Relaxed point defects in LiErW2O8 (P2/c)

Each is one defect in a periodic cell, named by the atoms that it adds and removes. Nearby atoms may have rearranged, and its site needn't be the most stable one. Unless it was free, the lattice is the bulk crystal's, which may come from another functional.

Li in place of one Er atom (Er19Li21O160W40, charge -2), relaxed in r2SCAN:
240
Lattice="-9.3284 5.8453 9.9671 -10.5497 5.8453 -9.7875 -4.3588 -11.6907 9.9222" pbc="T T T"
O -10.206 5.203 -8.847
Er -9.156 4.044 -7.324
O -10.84 3.693 -5.935
O -13.073 5.218 -5.769
W -13.971 6.902 -4.978
W -11.472 4.79 -4.663
O -12.397 0.631 -3.88
O -12.389 6.475 -3.867
O -4.673 2.163 -3.808
O -9.689 2.132 -3.742
O -14.953 5.326 -3.682
O -9.987 5.296 -3.712
O -14.616 7.998 -3.71
O -12.197 3.655 -3.493
O -7.205 3.651 -3.533
Er -6.344 1.809 -2.412
Li -8.848 4.258 -2.385
Li -13.817 -1.539 -2.288
Er -11.392 1.799 -2.32
Li -13.82 4.26 -2.336
Er -16.304 7.678 -2.329
O -10.512 -2.191 -1.202
O -15.471 3.672 -1.199
O -10.491 3.66 -1.238
O -7.706 -0.523 -1.061
O -13.046 -3.683 -0.986
O -12.684 -0.484 -1.003
O -13.075 2.172 -0.977
O -8.009 2.17 -1.016
O -12.699 5.317 -0.988
O -10.23 0.64 -0.895
O -5.297 0.628 -0.902
O -15.239 0.64 -0.826
O -15.249 6.485 -0.818
W -6.216 -1.053 -0.108
W -11.187 4.802 -0.063
W -11.228 -1.067 0.011
W -16.159 4.802 -0.013
W -16.096 -1.048 0.051
W -8.697 1.058 0.213
W -3.712 1.057 0.213
W -13.669 -4.775 0.303
W -13.652 1.037 0.314
W -18.627 6.903 0.335
W -13.653 6.904 0.282
O -9.604 -0.627 1.042
O -4.631 -0.626 1.008
O -9.592 5.217 1.043
O -6.853 -2.162 1.149
O -14.547 -0.613 1.089
O -2.214 0.533 1.146
O -14.565 5.218 1.088
O -12.15 -5.319 1.216
O -11.9 -2.118 1.23
O -7.198 0.501 1.168
O -12.08 0.604 1.161
O -11.822 3.715 1.211
O -6.855 3.706 1.158
O -12.149 6.387 1.219
O -16.801 9.544 1.249
O -16.819 -2.148 1.269
O -17.119 0.533 1.299
O -16.8 3.71 1.255
O -17.121 6.386 1.27
O -9.382 -3.641 1.398
O -9.389 2.188 1.407
O -4.433 2.183 1.389
O -14.389 -3.684 1.453
O -14.364 2.178 1.493
O -19.334 8.032 1.518
O -14.361 8.034 1.465
Li -6.061 -4.274 2.516
Li -11.084 -4.143 2.546
Er -8.535 -1.796 2.537
Er -3.566 -1.808 2.509
Li -6.077 1.545 2.522
Er -8.542 4.006 2.548
Li -15.934 -4.153 2.637
Li -13.531 -1.964 2.574
Li -15.996 1.551 2.628
Li -11.035 1.555 2.561
Er -18.489 4.003 2.645
Er -13.516 4.003 2.594
Li -16.004 7.434 2.622
O -2.728 -3.659 3.629
O -12.633 -3.69 3.736
O -7.685 -3.659 3.661
O -12.667 2.178 3.696
O -7.707 2.164 3.674
O -17.629 -3.65 3.771
O -17.642 2.186 3.78
O -17.649 8.035 3.779
O -9.9 -5.31 3.909
O -4.934 -5.32 3.87
O -10.209 -2.152 3.915
O -5.253 -2.143 3.9
O -9.91 0.529 3.884
O -4.927 0.53 3.878
O -10.233 3.706 3.936
O -7.487 -6.473 4.048
O -14.869 -5.328 3.971
O -15.127 -2.119 3.954
O -14.949 0.604 4.026
O -20.185 3.691 4.023
O -15.203 3.716 3.987
O -19.853 6.37 4.011
O -14.879 6.39 3.97
O -12.456 -6.49 4.114
O -17.423 -0.629 4.142
O -12.482 -0.613 4.098
O -7.482 -0.628 4.053
O -17.438 5.216 4.147
O -12.468 5.216 4.104
W -8.401 -4.786 4.84
W -3.435 -4.789 4.81
W -13.354 -4.779 4.886
W -13.377 1.036 4.876
W -8.429 1.039 4.865
W -13.369 6.905 4.898
W -18.334 1.059 4.98
W -18.358 6.903 4.959
W -10.934 -1.052 5.132
W -10.867 -6.898 5.212
W -5.9 -6.894 5.16
W -15.798 -1.065 5.17
W -5.902 -1.049 5.164
W -10.87 4.803 5.202
W -20.816 4.79 5.292
W -15.851 4.801 5.253
O -11.765 -5.226 6.012
O -6.81 -5.214 5.953
O -11.79 0.638 6.012
O -6.827 0.628 5.971
O -11.778 6.487 6.007
O -9.358 -6.368 6.135
O -4.396 -6.37 6.092
O -9.033 -3.69 6.109
O -4.089 -3.697 6.069
O -9.408 -0.48 6.103
O -16.797 0.643 6.079
O -9.044 2.179 6.107
O -9.363 5.33 6.134
O -16.762 6.484 6.053
O -13.985 -3.689 6.174
O -19.311 -0.526 6.235
O -14.344 -0.483 6.189
O -19.023 2.168 6.205
O -13.953 2.173 6.167
O -19.307 5.302 6.219
O -14.35 5.342 6.193
O -6.608 -8.017 6.345
O -6.61 -2.181 6.34
O -6.606 3.672 6.339
O -16.512 -2.185 6.389
O -11.573 -2.182 6.36
O -16.543 3.663 6.432
O -11.561 3.675 6.389
O -21.534 3.673 6.475
Li -8.267 -1.516 7.442
Li -8.204 -7.356 7.533
Er -15.677 -3.989 7.524
Er -10.721 -4.009 7.493
Er -5.763 -4.048 7.486
Li -18.143 -1.565 7.54
Li -13.21 -1.541 7.477
Er -15.639 1.798 7.51
Er -10.723 1.794 7.487
Li -13.21 4.269 7.523
Li -8.243 4.285 7.484
Er -20.685 1.844 7.632
Li -18.211 4.262 7.616
O -9.862 -8.023 8.634
O -4.905 -8.025 8.613
O -9.868 -2.173 8.63
O -9.878 3.653 8.631
O -19.8 -2.183 8.729
O -14.825 -2.174 8.685
O -14.833 3.662 8.679
O -7.116 -0.514 8.842
O -7.438 -9.538 8.866
O -12.08 -6.37 8.88
O -7.071 -6.324 8.868
O -17.367 -3.696 8.94
O -12.396 -3.693 8.901
O -7.435 -3.665 8.868
O -22 -0.535 8.945
O -17.045 -0.543 8.93
O -12.079 -0.527 8.886
O -17.342 2.132 8.925
O -12.392 2.145 8.908
O -7.438 2.155 8.858
O -12.085 5.318 8.886
O -9.654 -5.216 9
O -9.665 0.632 9.019
O -14.638 -5.206 9.058
O -19.596 0.634 9.098
O -14.631 0.632 9.071
W -10.572 -6.891 9.812
W -10.574 -1.051 9.819
W -10.573 4.791 9.809
W -15.544 -1.052 9.866
W -20.518 -1.048 9.903
W -8.052 -4.803 10.108
W -13.044 -4.791 10.158
W -18.01 1.061 10.194
W -13.043 1.055 10.168
O -8.993 -6.471 10.921
O -8.985 -0.63 10.927
O -18.922 -0.624 11.003
O -13.956 -0.627 10.977
O -11.539 -5.312 11.093
O -16.181 -2.155 11.13
O -11.215 -2.152 11.08
O -16.514 0.522 11.143
O -11.541 0.523 11.107
O -11.219 3.701 11.083
O -13.75 -3.661 11.343
O -8.775 -3.678 11.298
O -13.747 2.187 11.35
Er -7.943 -7.645 12.436
Li -15.385 -4.27 12.492
Li -10.398 -4.3 12.455
Er -17.877 -1.808 12.508
Er -12.9 -1.825 12.472
Li -10.418 1.579 12.453
O -17.021 -3.658 13.636
O -12.052 -3.665 13.592
O -9.626 -8.008 13.823
O -14.266 -5.312 13.842
O -9.285 -5.345 13.806
O -19.552 -2.143 13.905
O -14.588 -2.148 13.862
O -11.851 -6.475 13.971
O -11.853 -0.628 13.97
W -12.76 -4.789 14.781
W -10.257 -6.89 15.074
O -11.174 -5.205 15.88
O -13.41 -3.687 16.034
Er -15.078 -4.007 17.451
O -14.035 -5.226 18.93
